Relaxed structures: Cmm2 V2MoO8(010) on F-43m ZnS(110)

4 cells of V2MoO8(010) on 3 of ZnS(110), with [100] along [1-10]; the film is strained by +3.9% and +0.7% in the plane and −2.2% along its normal. The learned potential PET-MAD placed the film on the substrate, for up to three pairs of terminations. DFT then relaxed up to 6 Å on each side of the interface, with the rest of the substrate held and the rest of the film rigid, and the same atoms of each slab alone.

The interface (12 Mo, 96 O, 30 S, 24 V and 30 Zn atoms), relaxed in r2SCAN+rVV10:
192
Lattice="3.7975 0 0 0 16.1114 0 0 0 60.48" pbc="T T F"
S 3.796 4.121 7.434
S 3.796 9.491 7.434
S 3.796 14.861 7.434
Zn 1.896 3.067 7.999
Zn 1.896 8.438 7.999
Zn 1.896 13.809 7.999
Zn 0.002 5.366 9.374
Zn 0.002 10.737 9.374
Zn 0.002 16.107 9.374
S 1.9 1.343 9.476
S 1.9 6.714 9.476
S 1.9 12.084 9.476
S 0.001 4.047 11.333
S 0.001 9.418 11.333
S 0.001 14.788 11.333
Zn 1.9 2.696 11.382
Zn 1.9 8.066 11.382
Zn 1.9 13.437 11.382
Zn 0 0 13.253
S 1.899 1.343 13.253
Zn 0 5.37 13.253
S 1.899 6.713 13.253
Zn 0 10.741 13.253
S 1.899 12.084 13.253
Zn 1.899 2.685 15.151
S 0 4.028 15.151
Zn 1.899 8.056 15.151
S 0 9.398 15.151
Zn 1.899 13.426 15.151
S 0 14.769 15.151
Zn 0 0 17.05
S 1.899 1.343 17.05
Zn 0 5.37 17.05
S 1.899 6.713 17.05
Zn 0 10.741 17.05
S 1.899 12.084 17.05
Zn 1.899 2.685 18.949
S 0 4.028 18.949
Zn 1.899 8.056 18.949
S 0 9.398 18.949
Zn 1.899 13.426 18.949
S 0 14.769 18.949
Zn 3.78 0.034 20.821
S 1.881 1.37 20.842
Zn 3.786 5.383 20.833
S 1.89 6.705 20.831
Zn 0.007 10.706 20.882
S 1.899 12.067 20.862
Zn 1.825 2.792 22.692
S 0.064 9.257 22.746
Zn 1.826 13.505 22.71
S 3.723 14.814 22.718
S 3.734 4.11 22.755
Zn 1.969 7.937 22.794
Zn 3.54 0.231 24.477
Zn 3.778 10.716 24.488
S 1.895 11.974 24.465
S 1.636 1.504 24.562
S 2.149 6.658 24.724
Zn 0.274 5.269 24.775
O 1.285 4.118 26.016
O 3.236 15.103 25.965
O 1.864 9.539 26.346
O 0.127 7.638 26.686
O 3.684 11.273 26.654
O 3.436 2.377 26.843
V 1.246 2.658 26.833
V 1.745 7.937 26.753
V 1.479 11.666 26.913
O 1.329 13.344 27.022
V 1.979 15.115 27.07
O 1.346 0.512 27.151
O 1.758 3.115 28.546
O 2.048 7.477 28.466
O 1.926 11.225 28.546
O 2.616 14.944 28.635
O 2.318 1.133 30.289
Mo 2.175 3.54 30.313
O 2.091 5.253 30.253
Mo 2.284 7.568 30.345
O 0.111 3.272 30.404
O 0.213 7.268 30.36
O 2.183 9.276 30.436
O 0.23 11.266 30.386
Mo 2.308 11.544 30.397
O 2.226 13.253 30.437
Mo 2.527 15.565 30.449
O 0.455 15.348 30.46
O 2.049 3.169 32.212
O 2.049 7.197 32.212
O 2.049 11.224 32.212
O 2.049 15.252 32.212
O 2.042 1.142 33.907
V 2.018 3.606 33.937
O 2.042 5.169 33.907
V 2.018 7.634 33.937
O 2.042 9.197 33.907
V 2.018 11.662 33.937
O 2.042 13.225 33.907
V 2.018 15.69 33.937
O 0.142 3.297 34.28
O 0.142 7.325 34.28
O 0.142 11.353 34.28
O 0.142 15.381 34.28
O 2.04 3.303 35.852
O 2.04 7.331 35.852
O 2.04 11.359 35.852
O 2.04 15.387 35.852
O 0.145 1.158 36.242
V 0.125 3.614 36.19
O 0.145 5.186 36.242
V 0.125 7.642 36.19
O 0.145 9.213 36.242
V 0.125 11.67 36.19
O 0.145 13.241 36.242
V 0.125 15.698 36.19
O 0.147 3.169 37.915
O 0.147 7.197 37.915
O 0.147 11.225 37.915
O 0.147 15.253 37.915
O 0.253 1.201 39.755
O 2.125 3.239 39.758
Mo 0.39 3.551 39.757
O 0.253 5.229 39.755
O 2.125 7.267 39.758
Mo 0.39 7.579 39.757
O 0.253 9.257 39.755
O 2.125 11.295 39.758
Mo 0.39 11.606 39.757
O 0.253 13.284 39.755
O 2.125 15.323 39.758
Mo 0.39 15.634 39.757
O 0.15 3.169 41.602
O 0.15 7.197 41.602
O 0.15 11.224 41.602
O 0.15 15.252 41.602
O 0.143 1.142 43.296
V 0.119 3.606 43.326
O 0.143 5.169 43.296
V 0.119 7.634 43.326
O 0.143 9.197 43.296
V 0.119 11.662 43.326
O 0.143 13.225 43.296
V 0.119 15.69 43.326
O 2.04 3.297 43.669
O 2.04 7.325 43.669
O 2.04 11.353 43.669
O 2.04 15.381 43.669
O 0.141 3.303 45.241
O 0.141 7.331 45.241
O 0.141 11.359 45.241
O 0.141 15.387 45.241
O 2.043 1.158 45.631
V 2.024 3.614 45.579
O 2.043 5.186 45.631
V 2.024 7.642 45.579
O 2.043 9.213 45.631
V 2.024 11.67 45.579
O 2.043 13.241 45.631
V 2.024 15.698 45.579
O 2.046 3.169 47.303
O 2.046 7.197 47.303
O 2.046 11.225 47.303
O 2.046 15.253 47.303
O 2.196 1.2 49.136
O 0.245 3.25 49.132
Mo 2.324 3.535 49.142
O 2.196 5.227 49.136
O 0.245 7.278 49.132
Mo 2.324 7.563 49.142
O 2.196 9.255 49.136
O 0.245 11.306 49.132
Mo 2.324 11.591 49.142
O 2.196 13.283 49.136
O 0.245 15.334 49.132
Mo 2.324 15.618 49.142
O 2.043 3.16 50.98
O 2.043 7.188 50.98
O 2.043 11.216 50.98
O 2.043 15.244 50.98
V 1.918 3.332 52.722
V 1.918 7.36 52.722
V 1.918 11.388 52.722
V 1.918 15.416 52.722
O 2.107 0.889 52.996
O 2.107 4.917 52.996
O 2.107 8.944 52.996
O 2.107 12.972 52.996
O 0.306 3.029 53.072
O 0.306 7.057 53.072
O 0.306 11.085 53.072
O 0.306 15.113 53.072

The strained slab of Cmm2 V2MoO8(010) alone (12 Mo, 96 O and 24 V atoms), relaxed in r2SCAN+rVV10:
132
Lattice="3.7975 0 0 0 16.1114 0 0 0 40.32" pbc="T T F"
O 1.695 6.97 6.578
O 1.979 4.197 6.89
O 2.074 0.869 6.985
O 0.006 11.38 7.004
O 2.095 13.417 7.133
O 0.2 15.184 7.229
V 2.215 11.796 7.418
V 1.798 15.395 7.507
O 0.147 2.492 7.611
V 1.76 2.703 7.618
V 1.689 5.944 7.766
O 0.071 5.656 8.139
O 2.062 11.472 9.054
O 1.984 15.356 9.212
O 2.035 3.066 9.32
O 2.018 7.142 9.288
O 2.116 9.373 10.92
Mo 2.25 7.612 10.991
O 0.22 11.293 10.995
O 2.217 1.167 11.122
O 0.243 3.271 11.138
Mo 2.318 3.562 11.095
O 2.191 5.259 11.059
O 0.187 7.4 11.14
Mo 2.29 11.506 11.091
O 2.161 13.223 11.065
O 0.223 15.264 11.07
Mo 2.3 15.586 11.095
O 2.025 3.176 12.908
O 2.025 7.204 12.908
O 2.025 11.231 12.908
O 2.025 15.259 12.908
O 2.018 1.149 14.602
V 1.994 3.613 14.632
O 2.018 5.176 14.602
V 1.994 7.641 14.632
O 2.018 9.204 14.602
V 1.994 11.669 14.632
O 2.018 13.232 14.602
V 1.994 15.697 14.632
O 0.118 3.304 14.975
O 0.118 7.332 14.975
O 0.118 11.36 14.975
O 0.118 15.388 14.975
O 2.016 3.31 16.547
O 2.016 7.338 16.547
O 2.016 11.366 16.547
O 2.016 15.394 16.547
O 0.121 1.165 16.937
V 0.101 3.621 16.885
O 0.121 5.192 16.937
V 0.101 7.649 16.885
O 0.121 9.22 16.937
V 0.101 11.677 16.885
O 0.121 13.248 16.937
V 0.101 15.705 16.885
O 0.123 3.176 18.61
O 0.123 7.204 18.61
O 0.123 11.232 18.61
O 0.123 15.26 18.61
O 0.229 1.208 20.451
O 2.101 3.246 20.453
Mo 0.366 3.558 20.452
O 0.229 5.236 20.451
O 2.101 7.274 20.453
Mo 0.366 7.585 20.452
O 0.229 9.264 20.451
O 2.101 11.302 20.453
Mo 0.366 11.613 20.452
O 0.229 13.291 20.451
O 2.101 15.329 20.453
Mo 0.366 15.641 20.452
O 0.126 3.176 22.297
O 0.126 7.204 22.297
O 0.126 11.231 22.297
O 0.126 15.259 22.297
O 0.119 1.149 23.991
V 0.096 3.613 24.021
O 0.119 5.176 23.991
V 0.096 7.641 24.021
O 0.119 9.204 23.991
V 0.096 11.669 24.021
O 0.119 13.232 23.991
V 0.096 15.697 24.021
O 2.017 3.304 24.364
O 2.017 7.332 24.364
O 2.017 11.36 24.364
O 2.017 15.388 24.364
O 0.117 3.31 25.936
O 0.117 7.338 25.936
O 0.117 11.366 25.936
O 0.117 15.394 25.936
O 2.02 1.165 26.326
V 2 3.621 26.274
O 2.02 5.192 26.326
V 2 7.649 26.274
O 2.02 9.22 26.326
V 2 11.677 26.274
O 2.02 13.248 26.326
V 2 15.705 26.274
O 2.022 3.176 27.999
O 2.022 7.204 27.999
O 2.022 11.232 27.999
O 2.022 15.26 27.999
O 2.173 1.206 29.831
O 0.222 3.257 29.827
Mo 2.3 3.542 29.837
O 2.173 5.234 29.831
O 0.222 7.285 29.827
Mo 2.3 7.57 29.837
O 2.173 9.262 29.831
O 0.222 11.313 29.827
Mo 2.3 11.597 29.837
O 2.173 13.29 29.831
O 0.222 15.341 29.827
Mo 2.3 15.625 29.837
O 2.019 3.167 31.675
O 2.019 7.195 31.675
O 2.019 11.223 31.675
O 2.019 15.25 31.675
V 1.894 3.339 33.417
V 1.894 7.367 33.417
V 1.894 11.395 33.417
V 1.894 15.422 33.417
O 2.083 0.896 33.691
O 2.083 4.924 33.691
O 2.083 8.951 33.691
O 2.083 12.979 33.691
O 0.282 3.036 33.768
O 0.282 7.064 33.768
O 0.282 11.092 33.768
O 0.282 15.12 33.768
